Relaxed crystal structures

CaLaV2O6 (P21), relaxed in r2SCAN+U:
{"group": "P2_1", "cell": {"a": 5.445, "b": 5.478, "c": 7.701, "beta": 89.65}, "sites": [["La", "2a", 0.745, 0.033, -0.001], ["Ca", "2a", 0.7616, 0.969, 0.4998], ["V", "2a", 0.2505, 0.0054, 0.7363], ["V", "2a", 0.2491, 0.0058, 0.2556], ["O", "2a", 0.8127, 0.4978, 0.0088], ["O", "2a", 0.6733, 0.5245, 0.49], ["O", "2a", 0.4693, 0.2873, 0.7873], ["O", "2a", 0.0341, 0.7227, 0.712], ["O", "2a", 0.4695, 0.2861, 0.2139], ["O", "2a", 0.0355, 0.7194, 0.2885]]}

CaLaV2O6 (P-1), relaxed in r2SCAN+U:
{"group": "P-1", "cell": {"a": 5.451, "b": 5.474, "c": 7.691, "alpha": 89.97, "beta": 89.78, "gamma": 90.1}, "sites": [["La", "2i", 0.9937, 0.0271, 0.25], ["Ca", "2i", 0.5069, 0.5307, 0.2504], ["V", "1d", 0.5, 0, 0], ["V", "1g", 0, 0.5, 0.5], ["V", "1f", 0.5, 0, 0.5], ["V", "1c", 0, 0.5, 0], ["O", "2i", 0.0693, 0.5054, 0.2607], ["O", "2i", 0.4435, 0.9711, 0.2396], ["O", "2i", 0.7186, 0.2824, 0.0433], ["O", "2i", 0.7863, 0.787, 0.4739], ["O", "2i", 0.7175, 0.2818, 0.4565], ["O", "2i", 0.788, 0.7873, 0.0245]]}

CrVO4 (Pna21), relaxed in r2SCAN+U:
{"group": "Pna2_1", "cell": {"a": 5.462, "b": 8.804, "c": 4.859}, "sites": [["Cr", "4a", 0.9036, 0.6206, 0.25], ["V", "4a", 0.922, 0.1251, 0.2167], ["O", "4a", 0.1321, 0.7622, 0.4222], ["O", "4a", 0.1457, 0.4854, 0.0978], ["O", "4a", 0.0978, 0.2509, 0.4122], ["O", "4a", 0.1361, 0.9963, 0.0775]]}

Cr2VO6 (Fdd2), relaxed in r2SCAN+U:
{"group": "Fdd2", "cell": {"a": 26.899, "b": 8.986, "c": 5.774}, "sites": [["Cr", "8a", 0, 0, 0], ["Cr", "8a", 0, 0, 0.5098], ["Cr", "16b", 0.0822, 0.249, 0.7536], ["V", "16b", 0.0815, 0.24, 0.2538], ["O", "16b", 0.0503, 0.8459, 0.9931], ["O", "16b", 0.0512, 0.8481, 0.5157], ["O", "16b", 0.0332, 0.0992, 0.7552], ["O", "16b", 0.1341, 0.4012, 0.7422], ["O", "16b", 0.0329, 0.0975, 0.2547], ["O", "16b", 0.134, 0.4073, 0.2685]]}

Cr3V2O10 (P21), relaxed in r2SCAN+U:
{"group": "P2_1", "cell": {"a": 5.373, "b": 4.506, "c": 14.433, "beta": 122.79}, "sites": [["Cr", "2a", 0.7622, 0.0107, 0.704], ["Cr", "2a", 0.7561, -0.0007, 0.0995], ["Cr", "2a", 0.7476, 0.0001, 0.3002], ["V", "2a", 0.7297, 0.9772, 0.8985], ["V", "2a", 0.7355, 0.9545, 0.4907], ["O", "2a", 0.0528, 0.3101, 0.7611], ["O", "2a", 0.0618, 0.302, 0.9693], ["O", "2a", 0.0601, 0.3077, 0.1559], ["O", "2a", 0.0586, 0.313, 0.3687], ["O", "2a", 0.0627, 0.294, 0.5569], ["O", "2a", 0.45, 0.6944, 0.6337], ["O", "2a", 0.4351, 0.7079, 0.8377], ["O", "2a", 0.4461, 0.6971, 0.0428], ["O", "2a", 0.4388, 0.6993, 0.2335], ["O", "2a", 0.4385, 0.7026, 0.4405]]}

Cr7V5O24 (P1), relaxed in r2SCAN+U:
{"group": "P1", "cell": {"a": 6.996, "b": 7.026, "c": 7.317, "alpha": 85.72, "beta": 93.76, "gamma": 99.74}, "sites": [["Cr", "1a", 0.9167, 0.0833, 0.8333], ["Cr", "1a", 0.0927, 0.9198, 0.1722], ["Cr", "1a", 0.4091, 0.5879, 0.8333], ["Cr", "1a", 0.5803, 0.4086, 0.1633], ["Cr", "1a", 0.411, 0.0785, 0.8401], ["Cr", "1a", 0.0858, 0.4052, 0.1609], ["Cr", "1a", 0.7445, 0.7454, 0.4981], ["V", "1a", 0.2507, 0.7778, 0.5092], ["V", "1a", 0.7728, 0.2642, 0.5125], ["V", "1a", 0.6065, 0.9166, 0.169], ["V", "1a", 0.9078, 0.5914, 0.8536], ["V", "1a", 0.2728, 0.2781, 0.4905], ["O", "1a", 0.9612, 0.3414, 0.9236], ["O", "1a", 0.8624, 0.818, 0.7403], ["O", "1a", 0.146, 0.1652, 0.2787], ["O", "1a", 0.0279, 0.6632, 0.0599], ["O", "1a", 0.2935, 0.0064, 0.6], ["O", "1a", 0.2045, 0.4897, 0.4018], ["O", "1a", 0.4713, 0.8347, 0.9421], ["O", "1a", 0.3557, 0.3297, 0.7212], ["O", "1a", 0.6329, 0.6713, 0.2549], ["O", "1a", 0.5349, 0.1512, 0.0731], ["O", "1a", 0.8002, 0.4948, 0.6026], ["O", "1a", 0.6957, 0.9981, 0.3882], ["O", "1a", 0.664, 0.1334, 0.7209], ["O", "1a", 0.1654, 0.0347, 0.9378], ["O", "1a", 0.8405, 0.9709, 0.0701], ["O", "1a", 0.3344, 0.8537, 0.2822], ["O", "1a", 0.0077, 0.7928, 0.4061], ["O", "1a", 0.4869, 0.7042, 0.597], ["O", "1a", 0.1625, 0.6422, 0.7242], ["O", "1a", 0.6631, 0.5279, 0.9282], ["O", "1a", 0.3343, 0.46, 0.0595], ["O", "1a", 0.8306, 0.359, 0.277], ["O", "1a", 0.5061, 0.3009, 0.4051], ["O", "1a", 0.9922, 0.1979, 0.5902]]}
